Relaxed surfaces of NiGa (Pm-3m)

Miller indices refer to the conventional cell with roughly a = 2.9 Å. A slab's termination, or an adsorbate's site, needn't be the most stable one. Unless it was free, the lattice is the bulk crystal's, which may come from another functional.

A (110) slab (4 Ga and 4 Ni atoms), relaxed in r2SCAN:
8
Lattice="2.8779 0 0 0 4.0699 0 0 0 20.0849" pbc="T T F"
Ga 1.439 2.035 6.861
Ni 0 0 7.087
Ga 1.439 0 8.995
Ni 0 2.035 9.086
Ni 0 0 10.998
Ga 1.439 2.035 11.089
Ni 0 2.035 12.998
Ga 1.439 0 13.224

A (110) slab with H added as an adsorbate (8 Ga, 1 H and 8 Ni atoms), relaxed in r2SCAN with the first 8 atoms held:
17
Lattice="2.8779 4.0699 0 -2.8779 4.0699 0 0 0 20.0849" pbc="T T F"
Ga -1.439 2.035 5.611
Ga 1.439 2.035 5.611
Ni 0 0 5.837
Ni 0 4.07 5.837
Ga -1.439 4.07 7.745
Ga 1.439 4.07 7.745
Ni 0 2.035 7.836
Ni 0 6.105 7.836
Ga 1.439 2.039 9.797
Ni 0.007 4.077 9.784
Ni 2.871 4.077 9.784
Ga -1.439 2.047 9.851
Ni 0.111 2.035 11.8
Ni -0.111 6.104 11.8
Ga -1.439 3.972 11.925
Ga 1.439 4.189 11.939
H 1.439 2.228 12.78

A (110) slab with N added as an adsorbate (8 Ga, 1 N and 8 Ni atoms), relaxed in r2SCAN with the first 8 atoms held:
17
Lattice="2.8779 4.0699 0 -2.8779 4.0699 0 0 0 20.0849" pbc="T T F"
Ga -1.439 2.035 5.611
Ga 1.439 2.035 5.611
Ni 0 0 5.837
Ni 0 4.07 5.837
Ga -1.439 4.07 7.745
Ga 1.439 4.07 7.745
Ni 0 2.035 7.836
Ni 0 6.105 7.836
Ga 1.439 2.035 9.741
Ni 0 0 9.823
Ni 0 4.07 9.823
Ga -1.439 2.035 9.867
Ni 0.246 2.035 11.781
Ni -0.246 6.105 11.781
Ga -1.439 3.975 12.029
Ga 1.439 4.165 12.029
N -1.439 2.035 12.574

A (110) slab with N added as an adsorbate (8 Ga, 1 N and 8 Ni atoms), relaxed in r2SCAN with the first 8 atoms held:
17
Lattice="2.8779 4.0699 0 -2.8779 4.0699 0 0 0 20.0849" pbc="T T F"
Ga -1.439 2.035 5.611
Ga 1.439 2.035 5.611
Ni 0 0 5.837
Ni 0 4.07 5.837
Ga -1.439 4.07 7.745
Ga 1.439 4.07 7.745
Ni 0 2.035 7.836
Ni 0 6.105 7.836
Ni -0.001 0.121 9.731
Ga -1.382 2.2 9.815
Ga 1.383 2.196 9.812
Ni 0.004 4.292 9.922
Ni -0.002 6.435 11.603
Ni 0.007 2.529 11.845
Ga -1.395 4.408 12.111
Ga 1.401 4.415 12.112
N 0.005 1.092 13.009

A (110) slab (8 Ga and 8 Ni atoms), relaxed in r2SCAN:
16
Lattice="2.8779 0 0 0 4.0699 0 0 0 28.2247" pbc="T T F"
Ga 1.439 2.035 6.844
Ni 0 0 7.088
Ga 1.439 0 9.005
Ni 0 2.035 9.066
Ni 0 0 11.042
Ga 1.439 2.035 11.066
Ga 1.439 0 13.093
Ni 0 2.035 13.094
Ni 0 0 15.131
Ga 1.439 2.035 15.132
Ga 1.439 0 17.158
Ni 0 2.035 17.182
Ni 0 0 19.159
Ga 1.439 2.035 19.219
Ni 0 2.035 21.137
Ga 1.439 0 21.381

A (211) slab (26 Ga and 26 Ni atoms), relaxed in r2SCAN:
52
Lattice="4.9846 0 0 0 8.1398 0 0 0 29.2535" pbc="T T F"
Ga 2.57 8.139 7.111
Ni 0.02 8.137 7.394
Ga 0.995 2.083 7.988
Ga 0.966 6.056 8.026
Ni 3.475 1.95 8.295
Ni 3.439 6.198 8.334
Ga 4.333 4.079 9.027
Ni 1.882 4.065 9.183
Ni 1.677 8.132 9.545
Ga 4.181 0.005 9.565
Ni 0.149 2.129 10.449
Ga 2.6 2.058 10.502
Ni 0.07 6.042 10.531
Ga 2.54 6.067 10.547
Ga 0.996 4.081 11.608
Ni 3.521 4.056 11.576
Ga 0.738 0.004 11.763
Ni 3.179 8.113 11.836
Ga 4.202 2.034 12.811
Ni 1.711 2.05 12.812
Ni 1.593 6.12 12.913
Ga 4.112 6.082 12.891
Ni 0.101 4.053 13.947
Ga 2.576 4.083 13.985
Ga 2.415 0.001 14.119
Ni 4.881 8.122 14.077
Ga 0.908 2.034 15.134
Ni 3.427 2.053 15.176
Ga 0.747 6.092 15.268
Ni 3.222 6.121 15.306
Ni 1.73 4.055 16.34
Ga 4.106 0.001 16.442
Ga 4.196 4.093 16.363
Ni 1.612 8.125 16.442
Ni 0.144 2.062 17.417
Ga 2.585 2.031 17.49
Ga 2.327 6.094 17.645
Ni 4.786 6.119 17.677
Ga 0.784 4.108 18.707
Ni 3.253 4.133 18.723
Ni 3.174 8.046 18.804
Ga 0.723 8.117 18.752
Ni 1.646 2.042 19.708
Ga 4.127 2.03 19.689
Ni 1.442 6.109 20.07
Ga 3.975 6.096 20.226
Ni 4.868 3.977 20.919
Ni 4.832 0.085 20.959
Ga 2.357 4.119 21.228
Ga 2.328 8.091 21.266
Ni 3.303 2.038 21.859
Ga 0.753 2.036 22.142

A (221) slab (30 Ga and 30 Ni atoms), relaxed in r2SCAN:
60
Lattice="6.4351 0 0 -2.574 7.7221 0 0 0 28.3693" pbc="T T F"
Ni 0.203 0.012 7.352
Ga 0.686 2.323 7.446
Ga -0.596 6.182 7.451
Ni 2.568 0.815 8.109
Ni 1.299 4.655 8.094
Ga 1.93 7.023 8.136
Ga 3.234 3.174 8.227
Ni 5.072 1.607 8.846
Ni 3.803 5.539 8.865
Ga -0.699 4.007 9.164
Ga 0.666 0.181 9.553
Ni 1.274 2.588 9.931
Ni 0.045 6.342 9.917
Ga 3.207 1.033 10.362
Ga 1.966 4.908 10.38
Ni 3.914 3.41 10.682
Ni 2.531 7.251 10.856
Ga 5.778 1.912 11.249
Ga 4.505 5.762 11.28
Ni 0.006 4.267 11.742
Ni 1.291 0.448 11.876
Ga 1.975 2.813 12.254
Ga 0.622 6.631 12.304
Ni 3.881 1.284 12.717
Ni 2.583 5.189 12.807
Ga 4.499 3.648 13.16
Ga 3.21 7.514 13.245
Ni 0 2.17 13.648
Ni -1.314 5.989 13.723
Ga 1.931 0.644 14.185
Ga 0.644 4.505 14.185
Ni 2.601 3.021 14.646
Ni 1.287 6.839 14.721
Ga 4.512 1.495 15.124
Ga 3.223 5.361 15.209
Ni 5.139 3.82 15.562
Ni 6.415 0.003 15.652
Ga 0.665 2.378 16.066
Ga -0.688 6.196 16.115
Ni 2.57 0.839 16.493
Ni 1.281 4.742 16.627
Ga 3.217 3.247 17.09
Ga 1.944 7.097 17.12
Ni 5.191 1.758 17.513
Ni 3.808 5.599 17.687
Ga 0.654 0.254 18.007
Ga -0.679 4.101 17.99
Ni 0.013 6.421 18.438
Ni 1.242 2.667 18.452
Ga 3.195 1.106 18.816
Ga 1.986 5.002 19.205
Ni 3.919 3.47 19.505
Ni 2.65 7.402 19.523
Ga 4.488 5.835 20.143
Ga -0.643 1.986 20.233
Ni 1.293 0.472 20.261
Ni -0.012 4.354 20.275
Ga 1.883 2.827 20.919
Ga 0.601 6.686 20.924
Ni 3.658 1.275 21.018

A (111) slab (18 Ga and 18 Ni atoms), relaxed in r2SCAN:
36
Lattice="4.0699 0 0 0 7.0493 0 0 0 28.9338" pbc="T T F"
Ni 0 0.015 7.38
Ga 0 2.359 7.727
Ga 2.035 5.851 7.67
Ni 0 4.721 8.61
Ni 2.035 1.149 8.66
Ga 2.035 3.541 9.281
Ga 0 7.04 9.644
Ni 0 2.425 10.218
Ni 2.035 5.805 10.338
Ga 2.035 1.174 11.11
Ga 0 4.682 11.14
Ni 2.035 3.514 11.94
Ni 0 6.998 12.072
Ga 0 2.349 12.736
Ga 2.035 5.846 12.82
Ni 2.035 1.196 13.601
Ni 0 4.678 13.713
Ga 0 0 14.467
Ga 2.035 3.525 14.467
Ni 0 2.372 15.221
Ni 2.035 5.853 15.333
Ga 2.035 1.203 16.114
Ga 0 4.7 16.198
Ni 0 0.052 16.862
Ni 2.035 3.535 16.994
Ga 0 2.367 17.794
Ga 2.035 5.875 17.824
Ni 2.035 1.244 18.595
Ni 0 4.624 18.716
Ga 0 0.009 19.29
Ga 2.035 3.508 19.653
Ni 0 2.328 20.324
Ni 2.035 5.9 20.274
Ga 0 4.69 21.207
Ga 2.035 1.199 21.264
Ni 0 7.034 21.554
